Relaxed structures from a DFT study of interstitial B in SiC (P63mc)

They can include metastable forms and reference structures, such as a clean host or a free molecule. Learned potentials proposed many of the starting structures, and made any amorphous part.

A periodic cell (BC200Si200, charge +1), relaxed in HSE06:
401
Lattice="15.3638 0 0 -7.6819 13.3055 0 0 0 20.1123" pbc="T T T"
Si 9.218 0 -0.002
C -4.571 7.962 1.841
C 7.643 7.962 1.841
C -6.146 10.689 1.841
C -0.003 0.007 1.883
C 3.075 0.007 1.883
C 9.218 0 1.887
C -1.537 2.661 1.884
C 1.536 2.662 1.885
C 4.609 2.661 1.884
C 7.682 2.666 1.888
C 10.754 2.666 1.888
C -3.069 5.317 1.883
C 0 5.322 1.885
C 3.072 5.322 1.885
C 6.141 5.317 1.883
C 9.218 5.345 1.884
C -1.529 7.983 1.883
C 1.536 7.984 1.884
C 4.601 7.983 1.883
C -3.092 10.634 1.884
C -0.005 10.643 1.888
C 3.077 10.643 1.888
C 6.164 10.634 1.884
C -1.541 13.303 1.888
C 4.613 13.303 1.888
Si -0.003 1.777 2.508
Si 3.074 1.777 2.508
Si 6.144 1.775 2.509
Si 9.218 1.777 2.509
Si 12.291 1.775 2.509
Si -1.535 4.432 2.508
Si 1.536 4.436 2.51
Si 4.607 4.432 2.508
Si 7.689 4.448 2.501
Si 10.746 4.448 2.501
Si -3.061 7.09 2.487
Si 0.003 7.097 2.508
Si 3.069 7.097 2.508
Si 6.133 7.09 2.487
Si 9.218 7.174 2.473
Si -4.676 9.719 2.473
Si 7.748 9.719 2.473
Si -1.552 9.758 2.501
Si 1.536 9.757 2.509
Si 4.624 9.758 2.501
Si -6.146 12.433 2.487
Si -3.081 12.406 2.501
Si -0.002 12.418 2.509
Si 3.074 12.418 2.509
Si 6.152 12.406 2.501
B 9.218 8.87 3.98
C -0.002 1.778 4.404
C 3.073 1.778 4.404
C 6.144 1.775 4.405
C 9.218 1.778 4.404
C 12.291 1.775 4.405
C -1.534 4.433 4.404
C 1.536 4.436 4.405
C 4.606 4.433 4.404
C 7.689 4.46 4.405
C 10.747 4.46 4.405
C -3.05 7.083 4.397
C 0.003 7.096 4.404
C 3.068 7.096 4.404
C 6.122 7.083 4.397
C 9.218 7.191 4.396
C -4.691 9.71 4.396
C 7.763 9.71 4.396
C -1.562 9.752 4.405
C 1.536 9.757 4.405
C 4.633 9.752 4.405
C -6.146 12.446 4.397
C -3.091 12.4 4.405
C -0.003 12.417 4.404
C 3.075 12.417 4.404
C 6.163 12.4 4.405
Si -0.008 0.017 5.03
Si 3.079 0.017 5.03
Si 9.218 0 5.025
Si -1.537 2.661 5.027
Si 1.536 2.664 5.027
Si 4.609 2.661 5.027
Si 7.685 2.665 5.025
Si 10.751 2.665 5.025
Si -3.062 5.308 5.03
Si 0.002 5.321 5.027
Si 3.07 5.321 5.027
Si 6.134 5.308 5.03
Si 9.218 5.327 5.046
Si -1.519 7.981 5.03
Si 1.536 7.984 5.027
Si 4.591 7.981 5.03
Si -3.077 10.643 5.046
Si -0.005 10.646 5.025
Si 3.077 10.646 5.025
Si 6.149 10.643 5.045
Si -1.538 13.301 5.025
Si 4.61 13.301 5.025
Si -4.511 7.926 5.113
Si 7.582 7.926 5.113
Si -6.146 10.759 5.113
C 0 0.002 6.916
C 3.072 0.002 6.916
C 6.143 -0.001 6.911
C 9.218 0 6.91
C 12.293 -0.001 6.911
C -1.536 2.662 6.913
C 1.536 2.662 6.913
C 4.608 2.662 6.913
C 7.681 2.664 6.911
C 10.754 2.664 6.911
C -3.072 5.322 6.916
C 0 5.322 6.913
C 3.072 5.322 6.913
C 6.143 5.322 6.916
C 9.218 5.332 6.92
C -4.603 7.98 6.947
C -1.536 7.983 6.916
C 1.536 7.983 6.913
C 4.607 7.983 6.916
C 7.675 7.98 6.947
C -3.081 10.64 6.92
C -0.003 10.643 6.911
C 3.074 10.643 6.911
C 6.153 10.64 6.92
C -6.146 10.653 6.947
Si 1.536 0.893 7.548
Si 4.611 0.891 7.546
Si 7.682 0.887 7.541
Si 10.754 0.887 7.541
Si 13.825 0.891 7.546
Si 0 3.549 7.545
Si 3.072 3.549 7.545
Si 6.143 3.545 7.546
Si 9.218 3.543 7.546
Si 12.293 3.545 7.546
Si -1.532 6.207 7.548
Si 1.536 6.209 7.545
Si 4.604 6.207 7.548
Si 0.004 8.871 7.546
Si 3.068 8.871 7.546
Si -1.532 11.535 7.546
Si 1.536 11.532 7.541
Si 4.604 11.534 7.546
Si 7.674 6.193 7.567
Si 10.761 6.193 7.567
Si -3.056 8.873 7.567
Si 6.127 8.873 7.567
Si 9.218 8.871 7.562
Si -4.599 11.546 7.567
Si 7.671 11.546 7.567
C 1.536 0.888 9.437
C 4.609 0.888 9.435
C 7.681 0.888 9.432
C 10.754 0.887 9.431
C 13.827 0.888 9.435
C 0 3.549 9.435
C 3.072 3.548 9.435
C 6.145 3.548 9.435
C 9.218 3.549 9.434
C 12.291 3.548 9.435
C -1.537 6.209 9.437
C 1.536 6.21 9.435
C 4.608 6.209 9.437
C 7.681 6.207 9.445
C 10.755 6.207 9.445
C -3.071 8.871 9.445
C 0 8.871 9.435
C 3.072 8.871 9.435
C 6.143 8.871 9.445
C 9.218 8.871 9.44
C -4.608 11.533 9.445
C -1.537 11.532 9.434
C 1.536 11.532 9.432
C 4.609 11.532 9.434
C 7.68 11.533 9.445
Si -0.001 0.006 10.064
Si 3.073 0.006 10.064
Si 6.146 0.002 10.058
Si 9.218 0 10.056
Si 12.29 0.002 10.058
Si -1.536 2.662 10.059
Si 1.536 2.663 10.059
Si 4.608 2.662 10.059
Si 7.681 2.66 10.058
Si 10.755 2.66 10.058
Si -3.069 5.319 10.064
Si 0.001 5.322 10.059
Si 3.071 5.322 10.059
Si 6.141 5.319 10.064
Si 9.218 5.318 10.067
Si -4.607 7.982 10.067
Si -1.532 7.982 10.064
Si 1.536 7.983 10.059
Si 4.604 7.982 10.064
Si 7.679 7.982 10.067
Si -6.146 10.648 10.067
Si -3.069 10.647 10.067
Si 0.001 10.645 10.058
Si 3.071 10.645 10.058
Si 6.141 10.647 10.067
C -0.001 0.002 11.944
C 3.073 0.002 11.944
C 6.146 0.001 11.941
C 9.218 0 11.94
C 12.29 0.001 11.941
C -1.537 2.661 11.942
C 1.536 2.662 11.942
C 4.609 2.661 11.942
C 7.682 2.661 11.941
C 10.754 2.661 11.941
C -3.072 5.322 11.944
C 0 5.322 11.942
C 3.072 5.322 11.942
C 6.144 5.322 11.944
C 9.218 5.321 11.946
C -4.61 7.984 11.945
C -1.536 7.983 11.944
C 1.536 7.984 11.942
C 4.607 7.983 11.944
C 7.681 7.984 11.945
C -6.146 10.645 11.945
C -3.072 10.645 11.946
C 0 10.645 11.941
C 3.072 10.645 11.941
C 6.144 10.645 11.946
Si 0 1.776 12.573
Si 3.072 1.776 12.573
Si 6.145 1.774 12.572
Si 9.218 1.774 12.572
Si 12.291 1.774 12.572
Si -1.535 4.435 12.573
Si 1.536 4.436 12.573
Si 4.607 4.435 12.573
Si 7.68 4.434 12.574
Si 10.755 4.434 12.573
Si -3.072 7.096 12.574
Si 0.001 7.096 12.573
Si 3.071 7.096 12.573
Si 6.143 7.096 12.574
Si 9.218 7.095 12.575
Si -4.609 9.758 12.575
Si -1.535 9.758 12.574
Si 1.536 9.758 12.572
Si 4.606 9.758 12.574
Si 7.68 9.758 12.575
Si -6.146 12.421 12.574
Si -3.072 12.421 12.574
Si 0 12.419 12.572
Si 3.072 12.419 12.572
Si 6.144 12.421 12.574
C 0 1.776 14.462
C 3.072 1.776 14.462
C 6.145 1.774 14.462
C 9.218 1.774 14.462
C 12.291 1.774 14.462
C -1.536 4.435 14.462
C 1.536 4.436 14.462
C 4.608 4.435 14.462
C 7.681 4.434 14.462
C 10.755 4.434 14.462
C -3.072 7.096 14.462
C 0 7.096 14.462
C 3.071 7.096 14.462
C 6.144 7.096 14.462
C 9.218 7.096 14.462
C -4.609 9.758 14.462
C -1.535 9.758 14.462
C 1.536 9.758 14.462
C 4.607 9.758 14.462
C 7.681 9.758 14.462
C -6.146 12.42 14.462
C -3.073 12.42 14.462
C 0 12.419 14.462
C 3.072 12.419 14.462
C 6.144 12.42 14.462
Si -0.001 0.002 15.082
Si 3.073 0.002 15.082
Si 6.146 0.001 15.084
Si 9.218 0 15.085
Si 12.29 0.001 15.084
Si -1.537 2.661 15.084
Si 1.536 2.662 15.084
Si 4.609 2.662 15.084
Si 7.681 2.661 15.084
Si 10.754 2.661 15.084
Si -3.072 5.321 15.082
Si 0 5.322 15.084
Si 3.072 5.322 15.084
Si 6.144 5.321 15.082
Si 9.218 5.321 15.081
Si -4.609 7.983 15.082
Si -1.535 7.983 15.082
Si 1.536 7.984 15.084
Si 4.607 7.983 15.082
Si 7.681 7.983 15.082
Si -6.146 10.645 15.082
Si -3.072 10.646 15.081
Si 0 10.645 15.084
Si 3.072 10.645 15.084
Si 6.143 10.646 15.081
C -0.001 0.002 16.966
C 3.073 0.002 16.966
C 6.146 0.001 16.97
C 9.218 0 16.971
C 12.29 0.001 16.97
C -1.537 2.662 16.969
C 1.536 2.662 16.969
C 4.609 2.662 16.969
C 7.681 2.661 16.97
C 10.754 2.661 16.97
C -3.072 5.321 16.966
C 0 5.322 16.969
C 3.072 5.322 16.969
C 6.144 5.321 16.966
C 9.218 5.32 16.963
C -4.609 7.983 16.965
C -1.535 7.983 16.966
C 1.536 7.984 16.969
C 4.607 7.983 16.966
C 7.68 7.983 16.965
C -6.146 10.646 16.965
C -3.071 10.646 16.963
C 0 10.645 16.97
C 3.072 10.645 16.97
C 6.143 10.646 16.963
Si 1.536 0.888 17.595
Si 4.609 0.888 17.596
Si 7.681 0.887 17.599
Si 10.754 0.887 17.599
Si 13.826 0.888 17.596
Si 0 3.548 17.597
Si 3.072 3.549 17.597
Si 6.145 3.548 17.596
Si 9.218 3.548 17.597
Si 12.291 3.548 17.596
Si -1.537 6.209 17.595
Si 1.536 6.21 17.597
Si 4.608 6.209 17.595
Si 7.681 6.206 17.589
Si 10.754 6.206 17.589
Si -3.07 8.872 17.589
Si 0 8.871 17.596
Si 3.072 8.871 17.596
Si 6.142 8.872 17.589
Si 9.218 8.871 17.591
Si -4.607 11.533 17.589
Si -1.537 11.532 17.597
Si 1.536 11.532 17.599
Si 4.608 11.532 17.597
Si 7.678 11.533 17.589
C 1.536 0.888 19.488
C 4.609 0.888 19.489
C 7.681 0.888 19.493
C 10.755 0.888 19.493
C 13.826 0.888 19.489
C 0 3.549 19.49
C 3.072 3.549 19.49
C 6.145 3.548 19.489
C 9.218 3.549 19.489
C 12.291 3.548 19.489
C -1.536 6.209 19.488
C 1.536 6.21 19.49
C 4.608 6.209 19.488
C 7.681 6.203 19.477
C 10.755 6.203 19.477
C -3.068 8.873 19.477
C 0.001 8.871 19.489
C 3.071 8.871 19.489
C 6.139 8.873 19.477
C 9.218 8.871 19.483
C -4.605 11.535 19.477
C -1.538 11.531 19.489
C 1.536 11.531 19.493
C 4.609 11.531 19.489
C 7.676 11.535 19.477
Si -0.002 0.001 20.104
Si 3.073 0.001 20.104
Si 6.144 -0.001 20.11
Si 12.291 -0.001 20.11
Si -1.537 2.661 20.108
Si 1.536 2.662 20.108
Si 4.609 2.661 20.108
Si 7.682 2.663 20.11
Si 10.754 2.663 20.11
Si -3.073 5.321 20.104
Si 0 5.322 20.108
Si 3.072 5.322 20.108
Si 6.145 5.321 20.104
Si 9.218 5.325 20.107
Si -4.598 7.977 20.081
Si -1.536 7.984 20.104
Si 1.536 7.984 20.108
Si 4.608 7.984 20.104
Si 7.67 7.977 20.081
Si -3.076 10.643 20.107
Si -0.002 10.645 20.11
Si 3.074 10.645 20.11
Si 6.148 10.643 20.107
Si -6.146 10.658 20.081

A periodic cell (BC200Si200, charge +3), relaxed in DD-r2SCAN (15.1% exact exchange):
401
Lattice="15.3472 0 0 -7.6736 13.291 0 0 0 20.0951" pbc="T T T"
C -0.001 0.003 1.91
C 6.139 0 1.883
C 9.207 0 1.883
C -1.533 2.657 1.91
C 1.532 2.657 1.91
C 4.606 2.659 1.881
C 7.673 2.659 1.882
C 10.74 2.659 1.881
C -3.072 5.319 1.881
C 0 5.321 1.881
C 3.071 5.319 1.881
C 6.139 5.317 1.881
C 9.207 5.317 1.881
C -4.605 7.975 1.882
C -1.536 7.976 1.883
C 1.535 7.976 1.883
C 4.604 7.975 1.882
C 7.673 7.975 1.881
C -6.139 10.631 1.881
C -3.069 10.633 1.883
C 0 10.633 1.882
C 3.068 10.633 1.883
C 6.138 10.631 1.881
C -4.601 13.289 1.881
C 4.6 13.289 1.881
Si 0 1.773 2.469
Si 3.087 1.765 2.491
Si 6.143 1.771 2.504
Si 9.203 1.771 2.504
Si 12.26 1.765 2.491
Si -1.538 4.45 2.491
Si 1.537 4.45 2.491
Si 4.608 4.433 2.502
Si 7.673 4.431 2.506
Si 10.738 4.433 2.502
Si -3.071 7.094 2.504
Si 0 7.098 2.504
Si 3.07 7.094 2.504
Si 6.139 7.089 2.506
Si 9.207 7.089 2.506
Si -4.601 9.744 2.504
Si -1.534 9.748 2.507
Si 1.532 9.748 2.507
Si 4.6 9.744 2.504
Si 7.673 9.742 2.502
Si -6.124 12.394 2.491
Si -3.062 12.401 2.504
Si -0.001 12.404 2.507
Si 3.061 12.401 2.504
Si 6.123 12.394 2.491
C 3.087 1.764 4.392
C 6.142 1.771 4.4
C 9.205 1.771 4.4
C 12.259 1.764 4.392
C 4.604 4.431 4.399
C 7.673 4.43 4.4
C 10.742 4.431 4.399
C -1.537 4.451 4.392
C 1.536 4.451 4.392
C -3.07 7.093 4.4
C -0.001 7.092 4.401
C 3.069 7.093 4.4
C 6.138 7.089 4.4
C 9.208 7.089 4.4
C -4.602 9.745 4.4
C -1.534 9.748 4.401
C 1.533 9.748 4.401
C 4.6 9.745 4.4
C 7.673 9.747 4.399
C -6.123 12.394 4.392
C -3.068 12.404 4.401
C -0.001 12.404 4.401
C 3.067 12.404 4.401
C 6.121 12.394 4.392
C -0.001 1.773 4.546
Si 1.621 2.709 4.938
Si 13.725 2.709 4.938
Si 7.673 13.191 4.938
Si 6.144 -0.001 5.021
Si 9.202 -0.001 5.021
Si 4.625 2.664 5.013
Si 7.673 2.661 5.019
Si 10.721 2.664 5.013
Si -0.001 5.336 5.016
Si 3.084 5.333 5.013
Si 6.143 5.32 5.018
Si 9.203 5.32 5.018
Si 12.262 5.333 5.013
Si -1.537 7.981 5.02
Si 1.536 7.981 5.021
Si 4.606 7.974 5.019
Si 7.673 7.97 5.018
Si 10.74 7.974 5.019
Si -3.066 10.629 5.021
Si -0.001 10.633 5.021
Si 3.065 10.629 5.021
Si 6.132 10.612 5.013
Si 9.214 10.612 5.013
Si -4.588 13.282 5.017
Si 4.587 13.282 5.017
B -0.001 1.773 6.282
C 6.141 -0.001 6.905
C 9.205 -0.001 6.905
C -0.001 0.136 6.856
C -1.418 2.591 6.856
C 1.417 2.591 6.856
C 4.585 2.651 6.9
C 7.673 2.657 6.905
C 10.761 2.651 6.9
C -3.054 5.304 6.9
C -0.001 5.337 6.904
C 3.053 5.304 6.9
C 6.136 5.316 6.904
C 9.21 5.316 6.904
C -4.603 7.976 6.905
C -1.536 7.978 6.905
C 1.535 7.978 6.905
C 4.602 7.976 6.905
C 7.673 7.978 6.904
C -3.067 10.631 6.905
C -0.001 10.633 6.906
C 3.066 10.631 6.905
C -6.142 10.654 6.9
C 6.141 10.654 6.9
C -4.588 13.282 6.904
C 4.586 13.282 6.904
Si 4.625 0.881 7.545
Si 7.673 0.886 7.541
Si 10.722 0.881 7.545
Si 6.141 3.55 7.54
Si 9.205 3.55 7.54
Si 3.093 3.559 7.544
Si 12.253 3.559 7.544
Si -1.541 6.224 7.545
Si 1.539 6.224 7.545
Si 4.609 6.203 7.54
Si 7.673 6.203 7.538
Si 10.737 6.203 7.54
Si -3.069 8.862 7.54
Si -0.001 8.866 7.541
Si 3.068 8.862 7.541
Si 6.141 8.856 7.54
Si 9.205 8.856 7.54
Si -4.589 11.504 7.545
Si -1.531 11.517 7.541
Si 1.53 11.517 7.541
Si 4.588 11.504 7.545
Si 7.673 11.492 7.544
Si 1.623 0.835 7.612
Si 13.723 0.835 7.612
Si -0.001 3.647 7.612
C 1.538 0.884 9.448
C 4.605 0.884 9.427
C 7.673 0.886 9.426
C 10.741 0.884 9.427
C 13.808 0.884 9.448
C -0.001 3.549 9.448
C 3.055 3.537 9.411
C 6.136 3.544 9.424
C 9.211 3.544 9.423
C 12.291 3.537 9.411
C -1.534 6.205 9.427
C 1.533 6.205 9.427
C 4.602 6.201 9.423
C 7.673 6.203 9.424
C 10.745 6.201 9.423
C -3.07 8.861 9.426
C 0 8.862 9.427
C 3.069 8.861 9.426
C 6.139 8.864 9.424
C 9.207 8.864 9.423
C -4.602 11.52 9.427
C -1.535 11.519 9.427
C 1.534 11.519 9.427
C 4.601 11.519 9.427
C 7.673 11.535 9.411
Si 1.54 2.662 10.073
Si 4.609 2.654 10.052
Si 7.673 2.657 10.052
Si 10.737 2.654 10.052
Si 13.806 2.662 10.073
Si -3.068 5.324 10.052
Si 0 5.34 10.072
Si 3.067 5.324 10.052
Si 6.139 5.317 10.052
Si 9.207 5.317 10.052
Si -4.603 7.976 10.052
Si -1.535 7.982 10.056
Si 1.534 7.982 10.056
Si 4.602 7.976 10.052
Si 7.673 7.974 10.052
Si -6.132 10.631 10.052
Si -3.063 10.63 10.056
Si -0.001 10.633 10.054
Si 3.062 10.63 10.056
Si 6.131 10.631 10.052
Si -4.584 13.28 10.073
Si -1.529 13.287 10.056
Si 1.528 13.287 10.056
Si 4.583 13.28 10.073
Si 7.673 13.285 10.073
C -0.001 0.001 11.937
C 3.07 0 11.94
C 6.138 0 11.933
C 9.208 0 11.933
C 12.276 0 11.939
C -1.535 2.659 11.937
C 1.534 2.659 11.937
C 4.601 2.66 11.928
C 7.673 2.659 11.93
C 10.745 2.66 11.928
C -3.069 5.314 11.928
C 0 5.319 11.939
C 3.068 5.314 11.928
C 6.138 5.317 11.93
C 9.208 5.317 11.93
C -4.605 7.975 11.93
C -1.535 7.975 11.933
C 1.534 7.975 11.933
C 4.604 7.975 11.93
C 7.673 7.975 11.93
C -6.142 10.635 11.928
C -3.07 10.633 11.933
C 0 10.633 11.933
C 3.069 10.633 11.933
C 6.141 10.635 11.928
Si 0 1.773 12.572
Si 3.073 1.772 12.57
Si 6.14 1.772 12.563
Si 9.207 1.772 12.563
Si 12.273 1.772 12.57
Si -1.537 4.435 12.57
Si 1.536 4.435 12.57
Si 4.606 4.432 12.563
Si 7.673 4.431 12.563
Si 10.741 4.432 12.563
Si -3.07 7.09 12.563
Si 0 7.095 12.569
Si 3.07 7.09 12.563
Si 6.139 7.089 12.563
Si 9.207 7.089 12.563
Si -4.604 9.746 12.563
Si -1.534 9.748 12.566
Si 1.533 9.748 12.566
Si 4.603 9.746 12.563
Si 7.673 9.745 12.563
Si -6.137 12.402 12.57
Si -3.065 12.403 12.569
Si 0 12.404 12.566
Si 3.064 12.403 12.569
Si 6.136 12.402 12.57
C 6.137 1.773 14.449
C 9.209 1.773 14.449
C 4.603 4.431 14.449
C 7.673 4.431 14.449
C 10.743 4.431 14.449
C -3.07 7.088 14.449
C 3.069 7.088 14.449
C 6.138 7.089 14.449
C 9.208 7.089 14.449
C -4.606 9.748 14.449
C 4.605 9.748 14.449
C 7.673 9.747 14.449
C 0 1.773 14.454
C 3.069 1.773 14.453
C 12.278 1.773 14.453
C -1.535 4.43 14.453
C 1.534 4.43 14.453
C 0 7.089 14.453
C -1.535 9.747 14.451
C 1.534 9.747 14.451
C -6.14 12.405 14.453
C -3.07 12.405 14.453
C 0 12.406 14.451
C 3.069 12.405 14.453
C 6.139 12.405 14.453
Si 0 -0.001 15.075
Si 3.07 0 15.075
Si 6.139 0.001 15.073
Si 9.207 0.001 15.073
Si 12.276 0 15.075
Si -1.536 2.659 15.075
Si 1.535 2.659 15.075
Si 4.605 2.66 15.073
Si 7.673 2.66 15.071
Si 10.741 2.66 15.073
Si 0 5.318 15.074
Si 3.071 5.317 15.073
Si 6.139 5.317 15.071
Si 9.207 5.317 15.071
Si 12.276 5.317 15.073
Si -4.605 7.975 15.071
Si -1.536 7.976 15.073
Si 1.535 7.975 15.073
Si 4.604 7.974 15.071
Si 7.673 7.974 15.071
Si -3.07 10.632 15.073
Si 0 10.633 15.073
Si 3.069 10.632 15.073
Si 6.139 10.632 15.073
Si 9.207 10.632 15.073
C 0 0.001 16.959
C 3.068 0.001 16.958
C 6.139 0.001 16.955
C 9.208 0.001 16.955
C 12.278 0.001 16.958
C -1.535 2.658 16.959
C 1.534 2.658 16.959
C 4.603 2.659 16.957
C 7.673 2.659 16.954
C 10.743 2.659 16.957
C -3.07 5.316 16.957
C 0 5.316 16.958
C 3.069 5.316 16.957
C 6.138 5.317 16.954
C 9.208 5.317 16.954
C -4.605 7.975 16.954
C -1.535 7.975 16.955
C 1.535 7.975 16.955
C 4.604 7.975 16.954
C 7.673 7.975 16.954
C -6.14 10.634 16.957
C -3.07 10.633 16.955
C 0 10.633 16.956
C 3.069 10.633 16.955
C 6.139 10.634 16.957
Si 1.535 0.886 17.582
Si 4.605 0.887 17.581
Si 7.673 0.887 17.581
Si 10.741 0.886 17.581
Si 13.811 0.886 17.582
Si 0 3.545 17.582
Si 3.069 3.545 17.583
Si 6.139 3.545 17.58
Si 9.207 3.545 17.58
Si 12.277 3.545 17.582
Si -1.536 6.204 17.58
Si 1.535 6.204 17.581
Si 4.605 6.203 17.58
Si 7.673 6.203 17.58
Si 10.741 6.203 17.58
Si -3.07 8.861 17.581
Si 0 8.862 17.581
Si 3.069 8.861 17.581
Si 6.139 8.86 17.58
Si 9.208 8.86 17.58
Si -4.604 11.518 17.581
Si -1.535 11.519 17.581
Si 1.534 11.519 17.581
Si 4.603 11.518 17.581
Si 7.673 11.519 17.583
C 1.534 0.887 19.481
C 4.605 0.887 19.473
C 7.673 0.887 19.473
C 10.742 0.887 19.473
C 13.812 0.887 19.481
C 0 3.544 19.48
C 3.067 3.543 19.481
C 6.139 3.545 19.472
C 9.208 3.545 19.472
C 12.279 3.543 19.481
C -1.536 6.204 19.473
C 1.535 6.204 19.473
C 4.604 6.203 19.472
C 7.673 6.203 19.472
C 10.742 6.203 19.472
C -3.07 8.861 19.473
C 0 8.861 19.473
C 3.069 8.861 19.473
C 6.139 8.861 19.472
C 9.207 8.861 19.472
C -4.604 11.519 19.473
C -1.535 11.519 19.473
C 1.534 11.519 19.473
C 4.603 11.519 19.473
C 7.673 11.522 19.481
Si 0 0.002 20.086
Si 6.14 -0.001 20.088
Si 9.206 -0.001 20.088
Si -1.534 2.658 20.086
Si 1.533 2.658 20.086
Si 4.608 2.658 20.086
Si 7.673 2.658 20.088
Si 10.739 2.658 20.086
Si -3.072 5.32 20.086
Si 0 5.323 20.083
Si 3.071 5.32 20.086
Si 6.139 5.317 20.088
Si 9.207 5.317 20.088
Si -4.604 7.975 20.088
Si -1.535 7.977 20.088
Si 1.534 7.977 20.088
Si 4.603 7.975 20.088
Si 7.673 7.974 20.088
Si -6.137 10.63 20.086
Si -3.068 10.632 20.088
Si 0 10.633 20.089
Si 3.067 10.632 20.088
Si 6.136 10.63 20.086
Si -4.599 13.289 20.083
Si 4.598 13.288 20.083
